Computed properties of Nb4As4Te3Se (C2)

This crystal was modelled from NbAsTe (Immm; itself a constructed crystal) by replacing 25% of the Te by Se in an ordered pattern.

Method
r2SCAN: meta-GGA DFT, gave the structure
HSE06: hybrid DFT, relaxed for itself
PBEsol: plane-wave DFT, relaxed for itself

Computing times, on virtual CPUs of a shared Intel Xeon server
Method | k-points | One run
r2SCAN | 5×5×5 | 4.4 min on 2 CPUs
PBEsol | 5×5×5 | 3.8 min on 1 CPU
HSE06 | 5×5×5 | 3.4 min on 12 CPUs
One run is the wall time to compute the 12-atom cell from scratch, at fixed geometry with those k-points, plus any analysis of its bands, orbitals and charges, which differs between methods.

HSE06 tends to make a metal's bands too wide and its moments too large, so a GGA is often nearer to measurement. The density of states is a broadened average over interpolated bands, and can be 20% or more from the value at the Fermi level itself.

Structure
{"space_group": "C2 (No. 5)", "abc_angstrom": [6.482, 12.794, 6.471], "angles": [90, 111.31, 90], "sites": [["As", "4c", 0.1245, 0.2517, 0.3711], ["As", "4c", 0.3767, 0.2484, 0.1202], ["Nb", "4c", 0.2337, 0.1331, 0.7441], ["Nb", "4c", 0.2569, 0.3649, 0.7334], ["Se", "2b", 0, 0.9646, 0.5], ["Te", "2a", 0, 0.4606, 0], ["Te", "2b", 0, 0.5415, 0.5], ["Te", "2a", 0, 0.0372, 0]]}

Properties
Property | Method and value
Formation energy (eV/atom) | r2SCAN gives −0.551, HSE06 gives −0.589, PBEsol gives −0.528
Volume per atom (Å³) | r2SCAN gives 20.83, HSE06 gives 20.26, PBEsol gives 20.01
Bulk modulus (GPa) | PBEsol gives 105
Density of states within 0.4 eV of E_F (states/eV per atom) | r2SCAN gives 0.56, HSE06 gives 0.41, PBEsol gives 0.64
Shear modulus (GPa) | PBEsol gives 43
Debye temperature from elasticity (K) | PBEsol gives 289

It has no band gap in r2SCAN, and the states at the Fermi level are mainly Nb d. It has none in HSE06 either.

Stability
At 0 K, r2SCAN finds no imaginary vibration at the zone centre.